Relaxed structures: YFeB2O6

In YFeB2O6, every Y atom was replaced by Al or Bi. Each began in the structure of YFeB2O6, and the atoms and the lattice relaxed within its symmetry.

YFeB2O6 (R-3), spin-polarized, not the ground state, relaxed in r2SCAN+rVV10:
{"group": "R-3", "cell": {"a": 4.792, "c": 15.509}, "sites": [["B", "6c", 0, 0, 0.2588], ["Fe", "3a", 0, 0, 0], ["O", "18f", 0.0279, 0.3, 0.7438], ["Y", "3b", 0, 0, 0.5]]}

YFeB2O6 (R-3), spin-polarized, not the ground state, relaxed in HISS:
{"group": "R-3", "cell": {"a": 4.773, "c": 15.565}, "sites": [["B", "6c", 0, 0, 0.2591], ["Fe", "3a", 0, 0, 0], ["O", "18f", 0.0282, 0.2995, 0.7436], ["Y", "3b", 0, 0, 0.5]]}

AlFeB2O6 (R-3), spin-polarized, not the ground state, relaxed in PBEsol:
{"group": "R-3", "cell": {"a": 4.557, "c": 14.106}, "sites": [["Al", "3b", 0, 0, 0.5], ["B", "6c", 0, 0, 0.2464], ["Fe", "3a", 0, 0, 0], ["O", "18f", 0.0127, 0.3093, 0.2469]]}

AlFeB2O6 (R-3), spin-polarized, not the ground state, relaxed in r2SCAN:
{"group": "R-3", "cell": {"a": 4.549, "c": 14.151}, "sites": [["Al", "3b", 0, 0, 0.5], ["B", "6c", 0, 0, 0.2463], ["Fe", "3a", 0, 0, 0], ["O", "18f", 0.0136, 0.7044, 0.2468]]}

AlFeB2O6 (R-3), spin-polarized, not the ground state, relaxed in r2SCAN+rVV10:
{"group": "R-3", "cell": {"a": 4.543, "c": 14.09}, "sites": [["Al", "3b", 0, 0, 0.5], ["B", "6c", 0, 0, 0.2464], ["Fe", "3a", 0, 0, 0], ["O", "18f", 0.0136, 0.3095, 0.2468]]}

AlFeB2O6 (R-3), spin-polarized, not the ground state, relaxed in HISS:
{"group": "R-3", "cell": {"a": 4.524, "c": 14.093}, "sites": [["Al", "3b", 0, 0, 0.5], ["B", "6c", 0, 0, 0.2463], ["Fe", "3a", 0, 0, 0], ["O", "18f", 0.0128, 0.7041, 0.2469]]}

BiFeB2O6 (R-3), spin-polarized, not the ground state, relaxed in PBEsol:
{"group": "R-3", "cell": {"a": 4.872, "c": 15.719}, "sites": [["B", "6c", 0, 0, 0.2599], ["Bi", "3b", 0, 0, 0.5], ["Fe", "3a", 0, 0, 0], ["O", "18f", 0.0317, 0.4062, 0.409]]}

BiFeB2O6 (R-3), spin-polarized, not the ground state, relaxed in r2SCAN:
{"group": "R-3", "cell": {"a": 4.872, "c": 15.803}, "sites": [["B", "6c", 0, 0, 0.26], ["Bi", "3b", 0, 0, 0.5], ["Fe", "3a", 0, 0, 0], ["O", "18f", 0.0326, 0.4071, 0.4089]]}

BiFeB2O6 (R-3), spin-polarized, not the ground state, relaxed in r2SCAN+rVV10:
{"group": "R-3", "cell": {"a": 4.867, "c": 15.694}, "sites": [["B", "6c", 0, 0, 0.2599], ["Bi", "3b", 0, 0, 0.5], ["Fe", "3a", 0, 0, 0], ["O", "18f", 0.0322, 0.625, 0.409]]}

BiFeB2O6 (R-3), spin-polarized, not the ground state, relaxed in HISS:
{"group": "R-3", "cell": {"a": 4.839, "c": 15.805}, "sites": [["B", "6c", 0, 0, 0.2605], ["Bi", "3b", 0, 0, 0.5], ["Fe", "3a", 0, 0, 0], ["O", "18f", 0.0329, 0.4061, 0.4086]]}

BiFeB2O6 (R-3), held on the lattice of YFeB2O6, spin-polarized, relaxed in HSE06:
{"group": "R-3", "cell": {"a": 4.787, "c": 15.636}, "sites": [["B", "6c", 0, 0, 0.2602], ["Bi", "3b", 0, 0, 0.5], ["Fe", "3a", 0, 0, 0], ["O", "18f", 0.0305, 0.6263, 0.409]]}

BiFeB2O6 (R-3), held on the lattice of YFeB2O6, spin-polarized, relaxed in PBEsol:
{"group": "R-3", "cell": {"a": 4.795, "c": 15.499}, "sites": [["B", "6c", 0, 0, 0.2597], ["Bi", "3b", 0, 0, 0.5], ["Fe", "3a", 0, 0, 0], ["O", "18f", 0.029, 0.4038, 0.4094]]}

BiFeB2O6 (R-3), held on the lattice of YFeB2O6, spin-polarized, relaxed in r2SCAN:
{"group": "R-3", "cell": {"a": 4.799, "c": 15.595}, "sites": [["B", "6c", 0, 0, 0.2599], ["Bi", "3b", 0, 0, 0.5], ["Fe", "3a", 0, 0, 0], ["O", "18f", 0.0302, 0.6254, 0.4092]]}

BiFeB2O6 (R-3), held on the lattice of YFeB2O6, spin-polarized, relaxed in r2SCAN+rVV10:
{"group": "R-3", "cell": {"a": 4.792, "c": 15.509}, "sites": [["B", "6c", 0, 0, 0.2598], ["Bi", "3b", 0, 0, 0.5], ["Fe", "3a", 0, 0, 0], ["O", "18f", 0.0297, 0.4048, 0.4093]]}

BiFeB2O6 (R-3), held on the lattice of YFeB2O6, spin-polarized, relaxed in HISS:
{"group": "R-3", "cell": {"a": 4.773, "c": 15.565}, "sites": [["B", "6c", 0, 0, 0.2603], ["Bi", "3b", 0, 0, 0.5], ["Fe", "3a", 0, 0, 0], ["O", "18f", 0.0308, 0.6265, 0.4089]]}
